Relaxed structures from a DFT study of an O vacancy near the interface of SiO2 on Si0.75Ge0.25(001) strained to Si

They can include metastable forms and reference structures, such as a clean host or a free molecule. Learned potentials proposed many of the starting structures, and made any amorphous part.

A periodic cell (Ge40H12O137Si226, charge +1, net moment 1 μB), relaxed in HSE06:
415
Lattice="10.8886 10.8886 0 -10.8886 10.8886 0 0.5327 0.1803 30.2467" pbc="T T T"
O 2.849 8.186 0.184
O -2.574 13.498 0.203
O 2.768 19.003 0.166
O -2.542 2.709 0.279
Si 1.685 7.098 0.618
Si -6.991 9.261 0.605
Si -6.484 15.025 0.644
Si 3.99 9.283 0.655
Si 1.408 12.079 0.728
Si -9.595 12.156 0.707
Si -1.42 14.527 0.737
Si 4.483 15.023 0.688
Si -3.415 7.367 0.798
Si -1.726 9.093 0.786
Si -3.676 12.368 0.771
Si 7.284 12.448 0.794
Si 1.647 17.931 0.753
Si -3.391 18.279 0.76
Si -1.708 20.008 0.77
Si -1.432 3.786 0.855
Si 2.835 5.421 1.876
Si -5.306 8.199 1.935
Si 2.888 16.294 1.922
Si -2.48 16.386 1.859
Si -2.548 5.517 2.004
Si 0.121 8.196 1.988
Si 5.628 8.178 1.968
Si -8.059 10.898 1.959
Si 2.91 10.876 2.03
Si -5.205 13.638 2.029
Si 0.111 19.121 2.03
Si -2.581 10.831 2.122
Si 8.327 10.85 2.125
Si 0.146 13.474 2.109
Si 5.726 13.646 2.095
Si 0.08 2.614 2.174
Si 1.526 4.065 3.327
Si -6.642 6.791 3.302
Si 4.235 6.769 3.271
Si -6.667 12.273 3.308
Si 1.541 14.944 3.327
Si -3.824 15.009 3.322
Si -3.859 4.147 3.432
Si -1.165 6.802 3.392
Si -4.032 9.535 3.414
Si 1.506 9.53 3.363
Si 6.884 9.543 3.418
Si -9.389 9.565 3.38
Si 4.259 12.286 3.357
Si -1.166 17.664 3.358
Si -1.233 12.185 3.476
Si 9.649 12.18 3.528
Si -7.994 8.175 4.68
Si -2.579 8.178 4.715
Si 2.902 8.156 4.677
Si -7.991 13.634 4.708
Si 2.896 13.626 4.731
Ge -5.289 16.319 4.703
Si -2.574 19.047 4.704
Si -2.546 2.753 4.801
Ge -5.322 5.449 4.77
Ge 0.167 5.405 4.768
Ge 0.155 10.831 4.821
Ge -5.367 10.911 4.782
Ge 5.548 10.901 4.809
Si -2.539 13.643 4.754
Ge 0.166 16.286 4.754
Ge 0.149 21.723 4.857
Ge 1.56 6.821 6.14
Si -6.71 9.507 6.149
Si 4.181 9.496 6.145
Si -6.651 14.957 6.122
Ge -3.925 17.713 6.145
Ge 1.554 17.712 6.133
Si -1.198 4.06 6.189
Ge -3.919 6.839 6.168
Si -1.259 9.487 6.169
Ge -9.345 12.288 6.168
Ge -3.931 12.296 6.154
Ge 1.535 12.272 6.165
Ge 6.959 12.293 6.191
Si -1.203 14.943 6.169
Si 4.209 14.967 6.158
Si -1.255 20.352 6.175
Si -2.558 5.423 7.531
Si 2.91 5.431 7.527
Si -5.329 8.199 7.536
Si 0.13 8.159 7.518
Si 5.56 8.185 7.528
Si -8.021 10.87 7.541
Si -2.574 10.884 7.535
Si 2.867 10.861 7.538
Si 8.319 10.867 7.545
Si -5.314 13.644 7.534
Si -2.561 16.307 7.518
Si 2.887 16.327 7.547
Si 0.13 19.036 7.528
Si 0.146 2.729 7.569
Si 0.138 13.612 7.559
Si 5.564 13.644 7.55
Si 1.545 4.068 8.887
Si -1.219 6.8 8.874
Si 4.219 6.826 8.904
Si -3.952 9.538 8.889
Si 1.493 9.505 8.88
Si 6.935 9.525 8.889
Si -6.681 12.274 8.861
Si -1.242 12.259 8.91
Si 4.198 12.27 8.867
Si 9.653 12.254 8.911
Si -3.919 14.965 8.889
Si 1.528 14.953 8.892
Si 6.967 14.967 8.896
Si -1.224 17.678 8.875
Si 4.215 17.722 8.907
Si 1.494 20.395 8.88
Si -2.58 8.162 10.216
Si -2.582 19.043 10.218
Ge 0.141 5.412 10.259
Si 2.857 8.191 10.273
Ge -5.345 10.916 10.264
Ge 0.121 10.858 10.282
Ge 5.542 10.909 10.262
Si -7.988 13.623 10.267
Si -2.582 13.63 10.292
Si 2.892 13.621 10.268
Si 8.308 13.626 10.29
Ge -5.297 16.325 10.278
Ge 0.13 16.294 10.267
Ge 5.589 16.328 10.281
Si 2.856 19.084 10.276
Ge 0.123 21.745 10.285
Si -1.28 9.476 11.633
Si 9.608 9.474 11.631
Si -1.221 4.067 11.681
Ge -3.905 6.832 11.689
Ge 1.522 6.793 11.683
Si -6.718 9.573 11.665
Si 4.17 9.569 11.665
Ge -9.344 12.256 11.669
Ge -3.99 12.306 11.709
Ge 1.539 12.255 11.671
Ge 6.897 12.303 11.707
Si -6.656 14.958 11.679
Si -1.227 14.955 11.69
Si 4.229 14.957 11.677
Ge -3.906 17.716 11.692
Ge 1.519 17.68 11.68
Si 0.154 2.719 13.027
Si 0.052 8.115 13.008
Si -5.337 8.238 12.982
Si 5.551 8.236 12.983
Si -2.651 10.818 12.98
Si 8.237 10.816 12.979
Si 0.15 13.605 13.031
Si 0.05 19.003 13.005
Si -2.545 5.427 13.08
Si 2.925 5.423 13.063
Si -8.022 10.902 13.125
Si 2.865 10.899 13.125
Si -2.549 16.315 13.086
Si 2.922 16.31 13.061
Si -5.356 13.677 13.159
Si 5.532 13.675 13.159
Si -1.274 12.18 14.238
Si 9.616 12.18 14.233
Si 1.427 9.441 14.315
Si 1.426 20.329 14.309
Si 1.557 4.049 14.39
Si 4.263 6.891 14.361
Si -4.012 9.526 14.408
Si 6.878 9.525 14.408
Si 1.555 14.935 14.389
Si 4.262 17.778 14.356
Si -1.248 6.804 14.481
Si -6.713 12.312 14.549
Si -3.913 15.025 14.489
Si 6.979 15.026 14.485
Si -1.249 17.696 14.479
Si 4.173 12.311 14.551
Si 0.006 10.759 15.583
Si 10.897 10.76 15.578
Si 2.808 8.161 15.7
Si -2.517 13.537 15.677
Si 8.376 13.537 15.675
Si 2.806 19.049 15.693
Ge 0.206 5.414 15.784
Ge -5.122 5.749 15.827
Ge 5.767 5.748 15.83
Si -2.638 8.212 15.789
Si 8.252 8.213 15.792
Ge 0.205 16.305 15.777
Si 3.008 2.97 15.939
Ge -5.309 10.919 15.883
Ge 5.58 10.917 15.883
Si 3.001 13.856 15.943
O 1.058 0.888 16.317
O 1.049 11.775 16.332
Si -0.819 3.63 16.948
Si -0.826 14.528 16.942
Si 4.197 4.606 17.065
Si 1.806 6.575 17.108
Si -6.932 9.623 17.077
Si 3.964 9.62 17.085
Si -1.49 9.753 17.066
Si 9.403 9.756 17.066
Si -3.595 12.056 17.129
Si 7.295 12.056 17.126
Si 4.194 15.494 17.059
Si 1.805 17.463 17.1
Si 0.795 2.023 17.441
O 2.303 2.633 17.437
Si 0.781 12.92 17.445
O 2.292 13.525 17.442
Ge -3.97 7.189 17.498
Ge 6.926 7.18 17.5
O 3.018 5.607 17.631
O -2.528 10.908 17.621
O 8.365 10.912 17.619
O 3.018 16.498 17.625
H -7.866 10.556 17.762
H 3.033 10.553 17.774
H -1.266 4.015 18.297
O -5.872 14.874 18.324
H -1.273 14.919 18.29
O 5.01 14.871 18.32
O 1.083 7.211 18.419
O -0.908 8.961 18.377
O -4.087 12.915 18.424
O 6.795 12.912 18.42
O 1.08 18.097 18.41
O -0.908 19.852 18.379
Si -5.565 8.589 18.613
Si 5.332 8.576 18.615
O 0.286 1.267 18.776
O 0.247 12.18 18.779
O -3.356 4.478 19.135
Si -0.275 7.68 19.145
Si -4.581 14.3 19.094
Si 6.305 14.301 19.085
Si -0.269 18.572 19.147
O -1.316 6.427 19.184
O -3.354 15.367 19.157
O -1.314 17.323 19.204
Si -2.893 6.028 19.368
Si -2.891 16.918 19.382
O -4.989 9.885 19.46
O 5.931 9.863 19.46
O -6.151 7.562 19.758
O 4.739 7.556 19.764
Si -0.004 1.285 20.359
Si -0.016 12.179 20.367
O 0.125 8.173 20.632
O -5.081 13.999 20.584
O 5.812 14.011 20.581
O 0.156 19.068 20.625
O 9.298 12.101 20.73
O -1.594 12.133 20.78
O 0.611 2.658 20.913
Si 5.621 10.43 20.948
O 0.653 10.815 20.941
O 0.638 13.531 20.923
O -3.161 6.323 20.954
Si -5.291 10.444 20.954
O -10.217 10.825 20.966
O -6.296 11.704 21.019
O 4.624 11.696 20.989
O -3.168 17.221 20.966
O 3.202 3.016 21.178
O 3.229 13.878 21.249
Si -6.339 7.699 21.364
Si 4.542 7.702 21.368
Si 4.689 13.247 21.442
Si -6.238 13.268 21.432
O 1.551 5.016 21.644
Si -0.003 9.477 21.574
O -3.895 10.943 21.57
O 7.012 10.919 21.582
Si 0.024 20.363 21.58
O 3.016 7.309 21.718
O 1.57 15.879 21.657
O 3.029 18.176 21.719
Si 1.746 3.396 21.779
O -5.983 9.227 21.779
O 4.907 9.23 21.777
O -1.583 9.743 21.822
O 9.329 9.727 21.823
Si 8.571 11.155 21.837
Si 1.759 14.259 21.809
Si -2.341 11.17 21.859
O -5.374 6.708 22.188
O 5.507 6.719 22.203
Si -3.888 6.12 22.388
Si -3.897 17.016 22.399
Si 2.285 6.134 22.551
Si 2.313 16.996 22.552
O -3.941 4.566 22.859
O -3.955 15.463 22.868
O 0.727 9.22 22.981
O 5.192 13.419 22.973
O -5.79 13.491 22.972
O 0.754 20.083 22.985
O 1.529 2.86 23.284
O -2.224 11.811 23.338
O 8.734 11.826 23.29
O 1.505 13.732 23.313
O 3.459 16.172 23.349
O 3.425 5.324 23.36
O -3.181 6.957 23.579
O -3.176 17.849 23.592
O 1.291 6.767 23.65
O 1.333 17.626 23.663
Si -4.773 14.426 23.814
Si 6.184 14.385 23.809
H 1.97 3.287 24.022
H 1.962 14.14 24.053
Si 0.612 8.136 24.163
Si 0.651 18.998 24.166
O -0.915 7.827 24.502
O -0.877 18.675 24.499
O -3.81 13.434 24.649
O 7.194 13.452 24.649
Si -3.001 12.028 24.743
Si 8.085 12.107 24.729
Si 3.871 5.186 24.89
Si -2.338 7.248 24.922
O 5.307 15.217 24.892
O -5.604 15.306 24.893
Si 3.91 16.002 24.869
Si -2.314 18.137 24.92
O -3.981 10.739 25.046
O 7.18 10.824 25.181
O 2.7 4.272 25.548
O 1.308 8.72 25.482
O 2.714 15.097 25.529
O 1.353 19.569 25.485
O 3.996 6.635 25.582
O 4.015 17.407 25.625
O -2.152 5.859 25.749
O 9.308 12.372 25.751
O -2.137 16.741 25.759
O -3.034 8.376 25.863
O 7.919 8.372 25.891
O -5.571 8.782 26.009
O 5.411 8.87 26.002
Si -4.138 9.531 26.12
H 2.78 10.704 26.05
Si 6.869 9.576 26.17
H -7.997 10.57 26.173
O 0.753 2.716 26.419
Si 2.081 9.549 26.622
Si -6.423 7.609 26.726
Si 4.464 7.73 26.676
Si -8.763 9.431 26.685
Si -0.746 2.27 26.878
Si 2.034 3.595 26.851
O 0.749 13.895 26.915
Si 2.177 14.646 26.963
O -1.537 3.653 27.221
Si -1.884 5.242 27.219
Si -1.995 16.174 27.25
O 3.17 8.51 27.267
O 3.141 19.207 27.337
O -1.721 14.551 27.36
O -7.736 13.544 27.533
O -4.03 10.199 27.601
O 3.225 13.645 27.629
O 1.006 10.123 27.708
O 6.949 10.186 27.676
O 5.455 15.033 27.71
O -5.553 15.076 27.675
O -5.537 6.817 27.835
O 5.26 6.886 27.821
O 1.054 20.857 27.774
O 1.66 4.779 27.871
O -0.646 6.061 27.896
O 1.892 15.972 27.865
O 5.396 12.332 28.027
O -5.521 12.368 28.028
Si -0.46 13.756 27.967
O -0.683 16.892 27.952
O -3.224 5.481 28.086
O 10.324 12.096 28.098
O -3.342 16.47 28.058
Si 4.684 13.744 28.311
Si -6.312 13.754 28.254
Si -4.798 5.482 28.387
O -0.566 12.229 28.408
Si -4.928 16.418 28.355
Si -4.786 11.094 28.714
Si 0.602 5.556 28.801
Si 11.002 10.793 28.797
Si 6.19 11.115 28.758
Si 0.623 16.393 28.754
Si 0.145 10.801 28.883
O -0.022 14.855 29.332
O 9.919 9.76 29.434
O 1.409 6.751 29.53
O -0.959 9.771 29.454
O -5.85 10.15 29.498
H -3.135 7.33 29.604
H 7.722 7.397 29.572
O 5.142 10.187 29.569
O -3.705 11.718 29.737
O 7.248 11.823 29.74
O -6.509 14.08 29.829
O 0.004 4.511 29.864
H 2.471 13.155 29.942
O 4.476 14.053 29.885
O 1.156 17.367 29.883
H 2.388 2.374 29.971
O -5.126 16.296 29.961
O 5.848 16.271 29.993
O -9.942 11.255 30.096
O 1.063 11.14 30.157

A periodic cell (Ge40H12O137Si226), relaxed in HSE06:
415
Lattice="10.8886 10.8886 0 -10.8886 10.8886 0 0.5327 0.1803 30.2467" pbc="T T T"
O -8.096 8.176 0.159
O 2.812 8.183 0.155
O -2.565 2.703 0.261
O -2.586 13.589 0.276
Si 1.661 7.084 0.597
Si -6.979 9.296 0.645
Si 3.916 9.322 0.623
Si -6.474 14.989 0.643
Si 4.392 15.005 0.596
Si 1.637 17.959 0.578
Si -1.741 9.112 0.728
Si -9.605 12.149 0.724
Si 1.217 12.211 0.661
Si -1.744 19.99 0.735
Si -1.444 3.766 0.841
Si -3.433 7.37 0.762
Si -3.655 12.446 0.797
Si 7.238 12.452 0.755
Si -3.447 18.263 0.766
Si -1.482 14.666 0.863
Si 2.81 16.295 1.836
Si 2.824 5.409 1.85
Si -5.314 8.188 1.94
Si 5.568 8.208 1.938
Si 2.751 10.921 1.926
Si -2.574 5.512 1.968
Si 0.087 8.192 1.956
Si -8.08 10.902 1.993
Si 5.656 13.651 2.027
Si -2.597 16.411 1.989
Si 0.08 19.071 1.957
Si -2.596 10.837 2.102
Si 8.285 10.844 2.082
Si -5.221 13.644 2.08
Si 0.05 2.597 2.182
Si 0.024 13.497 2.189
Si 1.506 4.061 3.313
Si 4.199 6.779 3.257
Si -9.436 9.527 3.345
Si 1.453 9.543 3.334
Si -6.692 12.278 3.334
Si 4.169 12.287 3.279
Si 1.497 14.952 3.307
Si 4.193 17.655 3.251
Si -3.911 4.137 3.379
Si -1.2 6.801 3.367
Si -4.041 9.536 3.401
Si 6.848 9.548 3.395
Si -3.909 15.033 3.414
Si -1.204 17.691 3.375
Si -1.289 12.163 3.527
Si 9.602 12.161 3.511
Ge 0.139 5.407 4.745
Si -8.027 8.158 4.655
Si -2.599 8.178 4.709
Si 2.86 8.171 4.651
Si -8.023 13.639 4.719
Si 2.864 13.64 4.702
Ge -5.367 16.342 4.749
Ge 0.136 16.295 4.748
Ge 5.526 16.33 4.732
Si -2.603 19.075 4.709
Si -2.594 2.75 4.767
Ge 0.116 10.815 4.836
Ge -5.382 10.902 4.784
Ge 5.484 10.917 4.752
Si -2.59 13.639 4.789
Ge 0.111 21.7 4.832
Ge -3.954 6.83 6.14
Ge 1.527 6.827 6.124
Si -6.739 9.493 6.13
Si 4.15 9.505 6.123
Ge -9.384 12.272 6.15
Ge 1.511 12.277 6.147
Si 4.184 14.961 6.142
Ge -3.952 17.727 6.148
Ge 1.527 17.71 6.129
Si -1.234 4.055 6.159
Si -1.285 9.472 6.184
Ge -3.97 12.29 6.18
Ge 6.908 12.292 6.158
Si -1.228 14.946 6.171
Si -6.706 14.966 6.154
Si -1.288 20.363 6.186
Si 0.112 2.725 7.55
Si -2.586 5.421 7.512
Si 2.863 5.443 7.54
Si -5.353 8.192 7.523
Si 0.107 8.151 7.526
Si 5.534 8.203 7.523
Si -8.046 10.864 7.526
Si -2.599 10.879 7.545
Si 2.844 10.869 7.526
Si 8.28 10.884 7.535
Si -5.349 13.647 7.548
Si 5.538 13.646 7.541
Si -2.584 16.314 7.517
Si 2.867 16.326 7.537
Si 0.107 19.04 7.526
Si 0.12 13.614 7.555
Si 1.507 4.064 8.885
Si -1.246 6.789 8.871
Si 4.196 6.836 8.901
Si -3.976 9.528 8.888
Si 1.476 9.509 8.876
Si 6.914 9.534 8.891
Si -6.712 12.268 8.862
Si -1.258 12.26 8.909
Si 4.178 12.272 8.863
Si 9.622 12.26 8.905
Si -3.938 14.967 8.891
Si 1.513 14.952 8.889
Si 6.947 14.966 8.888
Si -1.242 17.68 8.875
Si 4.197 17.717 8.902
Si 1.476 20.394 8.878
Si -2.598 8.158 10.217
Si -2.593 19.05 10.219
Ge 0.113 5.407 10.264
Si 2.842 8.199 10.274
Ge -5.364 10.913 10.263
Ge 0.108 10.862 10.282
Ge 5.523 10.917 10.265
Si -8.012 13.623 10.265
Si -2.594 13.633 10.292
Si 2.88 13.626 10.271
Si 8.29 13.633 10.291
Ge -5.314 16.333 10.276
Ge 0.118 16.297 10.266
Ge 5.575 16.329 10.279
Si 2.844 19.084 10.275
Ge 0.104 21.75 10.277
Si -1.292 9.475 11.631
Si 9.605 9.474 11.638
Si -1.238 4.066 11.692
Ge -3.917 6.829 11.694
Ge 1.507 6.792 11.677
Si -6.727 9.569 11.671
Si 4.16 9.572 11.671
Ge -9.36 12.253 11.671
Ge -4.001 12.304 11.706
Ge 1.531 12.256 11.674
Ge 6.884 12.307 11.71
Si -6.669 14.958 11.674
Si -1.233 14.955 11.693
Si 4.22 14.96 11.685
Ge -3.915 17.719 11.691
Ge 1.514 17.678 11.684
Si 0.146 2.719 13.032
Si 0.043 8.116 13.007
Si -5.341 8.24 12.992
Si 5.547 8.239 12.987
Si -2.657 10.82 12.983
Si 8.23 10.82 12.978
Si 0.15 13.611 13.038
Si 0.058 19.005 13.018
Si -2.556 5.429 13.09
Si 2.916 5.425 13.059
Si -8.029 10.902 13.129
Si 2.858 10.904 13.13
Si -2.551 16.32 13.088
Si 2.921 16.318 13.076
Si -5.36 13.68 13.157
Si 5.526 13.68 13.168
Si -1.274 12.182 14.24
Si 9.614 12.176 14.235
Si 1.422 9.44 14.313
Si 1.443 20.323 14.333
Si 1.555 4.05 14.391
Si 4.262 6.886 14.36
Si -4.01 9.528 14.418
Si 6.878 9.527 14.411
Si 1.56 14.937 14.405
Si 4.268 17.784 14.378
Si -1.251 6.806 14.487
Si -3.912 15.028 14.491
Si 6.975 15.027 14.5
Si -1.243 17.694 14.487
Si -6.713 12.314 14.551
Si 4.171 12.311 14.561
Si 0.008 10.761 15.585
Si 10.905 10.763 15.581
Si 2.807 8.159 15.693
Si -2.505 13.548 15.682
Si 8.38 13.535 15.678
Si 2.842 19.068 15.739
Ge 0.206 5.414 15.789
Ge 5.771 5.751 15.836
Si -2.633 8.215 15.803
Si 8.265 8.223 15.791
Ge 0.216 16.311 15.799
Si 3.015 2.976 15.939
Ge -5.117 5.753 15.852
Ge -5.299 10.933 15.89
Ge 5.581 10.916 15.892
Si 3.009 13.854 15.961
O 1.067 0.901 16.303
O 1.055 11.773 16.332
Si -0.815 3.627 16.954
Si -0.809 14.522 16.96
Si 4.205 4.608 17.076
Si 1.811 6.576 17.105
Si -6.884 9.646 17.14
Si 3.962 9.612 17.087
Si -1.484 9.761 17.075
Si 9.416 9.762 17.074
Si -3.583 12.071 17.133
Si 7.303 12.056 17.129
Si 4.207 15.489 17.088
Si 1.826 17.47 17.119
Si 0.806 2.025 17.44
O 2.312 2.639 17.439
Ge -3.951 7.193 17.524
Ge 6.938 7.193 17.495
Si 0.791 12.903 17.463
O 2.301 13.512 17.459
O 3.022 5.61 17.635
O -2.519 10.921 17.625
O 8.372 10.912 17.627
O 3.026 16.489 17.651
H 3.029 10.542 17.778
H -7.831 10.581 17.803
H -1.261 4.013 18.303
O -5.874 14.875 18.343
H -1.262 14.901 18.308
O 1.094 7.226 18.411
O -0.903 8.971 18.388
O -4.08 12.926 18.431
O 6.817 12.924 18.421
O 5.028 14.877 18.352
O 1.108 18.115 18.427
O -0.89 19.859 18.387
Si 5.34 8.576 18.614
Si -5.488 8.627 18.68
O 0.31 1.25 18.768
O 0.27 12.138 18.793
Si -4.567 14.315 19.099
Si 6.334 14.307 19.102
O -3.342 15.385 19.129
O -3.332 4.49 19.155
O -1.291 6.441 19.21
Si -0.254 7.697 19.154
O -1.289 17.319 19.166
Si -0.253 18.575 19.15
Si -2.866 6.037 19.403
O 5.923 9.877 19.446
Si -2.866 16.929 19.367
O -4.823 9.864 19.558
O 4.781 7.549 19.772
O -6.105 7.604 19.811
Si 0.061 1.263 20.359
Si 0.059 12.168 20.391
O 0.174 8.192 20.63
O -5.02 14.037 20.607
O 5.872 13.996 20.601
O 0.146 19.048 20.642
O 9.367 12.121 20.747
O 0.746 2.606 20.899
Si 5.648 10.433 20.946
O -1.504 12.122 20.855
O 0.721 13.544 20.877
O -3.118 6.321 20.995
O -10.175 10.787 20.951
O 0.748 10.818 20.985
O 4.648 11.695 21.021
O -3.106 17.226 20.957
Si -5.124 10.427 21.056
O -6.124 11.689 21.07
O 3.294 13.904 21.245
O -7.563 13.824 21.347
Si -6.277 7.715 21.421
Si 4.608 7.686 21.381
O 7.055 10.934 21.531
Si -6.083 13.242 21.518
Si 4.737 13.249 21.464
Si 0.108 9.467 21.617
O 1.635 15.915 21.61
Si 0.043 20.349 21.594
O 1.668 4.954 21.651
O 3.097 7.259 21.748
O -3.755 10.929 21.744
Si 1.835 3.336 21.83
O 4.965 9.219 21.782
O 9.355 9.748 21.842
Si 8.603 11.179 21.834
Si 1.818 14.296 21.778
O 3.082 18.222 21.77
O -5.859 9.222 21.862
O -1.453 9.75 21.945
Si -2.192 11.185 21.999
O -5.336 6.684 22.219
O 5.583 6.705 22.204
Si -3.843 6.123 22.436
Si -3.808 17.038 22.408
Si 2.4 6.059 22.574
Si 2.351 17.014 22.556
O -3.887 4.571 22.908
O -3.822 15.492 22.902
O 0.879 9.141 22.988
O -5.522 13.419 23.027
O 5.236 13.424 22.993
O 0.768 20.077 22.999
O 1.51 2.829 23.324
O 8.717 11.866 23.28
O 1.532 13.781 23.278
O 3.54 5.234 23.37
O 3.471 16.173 23.361
O -1.942 11.86 23.45
O -3.153 6.984 23.623
O 1.335 17.618 23.647
O -3.101 17.918 23.568
O 1.401 6.675 23.675
Si 6.205 14.399 23.848
Si -4.562 14.414 23.869
H 1.969 14.204 24.022
H 1.966 3.219 24.074
Si 0.72 8.051 24.166
Si 0.689 18.993 24.188
O -0.819 7.74 24.448
O -0.825 18.679 24.574
Si 8.082 12.106 24.735
O -3.508 13.526 24.715
O 7.203 13.462 24.701
Si 3.98 5.09 24.906
Si -2.251 7.24 24.941
Si -2.54 12.228 24.916
O -5.481 15.235 24.92
O 5.309 15.238 24.901
Si 3.911 16.033 24.898
Si -2.281 18.148 24.943
O 7.175 10.817 25.155
O -3.447 10.92 25.365
O 1.389 8.62 25.501
O 2.708 15.144 25.546
O 4.091 17.498 25.545
O 1.443 19.562 25.476
O 2.804 4.175 25.56
O 4.087 6.545 25.58
O 9.325 12.327 25.742
O -2.186 16.728 25.727
O -2.119 5.839 25.756
O -2.832 8.405 25.918
O 7.955 8.395 25.903
O -5.333 8.865 25.924
O 5.441 8.819 25.963
H 2.849 10.592 26.112
H -8.05 10.687 26.096
Si -3.893 9.598 26.213
Si 6.873 9.571 26.156
O 0.697 13.538 26.28
O 0.778 2.68 26.368
Si -6.269 7.712 26.613
Si -8.694 9.49 26.647
Si -0.864 13.061 26.595
Si 4.558 7.645 26.667
Si 2.16 9.423 26.668
Si 2.047 3.556 26.846
Si 1.965 14.419 26.792
Si -0.713 2.23 26.854
O -1.582 14.459 27.077
O -1.5 3.611 27.199
Si -1.907 5.183 27.22
O -7.552 8.479 27.239
Si -1.943 16.043 27.172
O 3.255 8.378 27.288
O 3.079 13.494 27.515
O -7.783 13.497 27.608
O 5.245 15.065 27.622
O -5.443 6.859 27.727
O -3.964 10.139 27.744
O 6.898 10.206 27.651
O -5.62 15.031 27.666
O 1.61 4.776 27.798
O 5.411 6.824 27.782
O 1.093 9.925 27.777
O -0.712 11.902 27.751
O 1.549 15.585 27.814
O 1.125 20.842 27.776
O -0.734 16.863 27.9
O -3.296 5.323 28.026
O -0.717 6.023 27.956
O -5.521 12.325 27.987
O 5.338 12.356 27.962
O -3.295 16.206 28.033
O -0.515 1.178 28.076
Si 4.522 13.728 28.208
Si -6.326 13.697 28.269
Si -4.868 16.315 28.334
Si 6.013 16.338 28.296
Si 0.06 10.79 28.672
Si 6.126 11.149 28.715
Si 0.58 5.518 28.792
Si 11.044 10.764 28.786
Si -4.754 11.116 28.762
Si 0.543 16.384 28.78
O 9.938 9.745 29.405
O -0.976 9.771 29.4
O 1.394 6.71 29.514
O 5.085 10.222 29.541
O 1.378 17.581 29.484
H -3.181 7.301 29.577
O -5.825 10.214 29.57
H -3.187 18.18 29.582
O -3.703 11.831 29.746
O 7.196 11.852 29.69
O 4.379 14.04 29.792
O 0.037 4.447 29.861
O 0.836 11.488 29.896
O -6.467 14 29.854
O -0.021 15.361 29.88
O -5.106 16.231 29.941
O 5.752 16.26 29.9
H 2.379 2.392 30.012
O -9.92 11.239 30.093
H 2.39 13.395 30.062
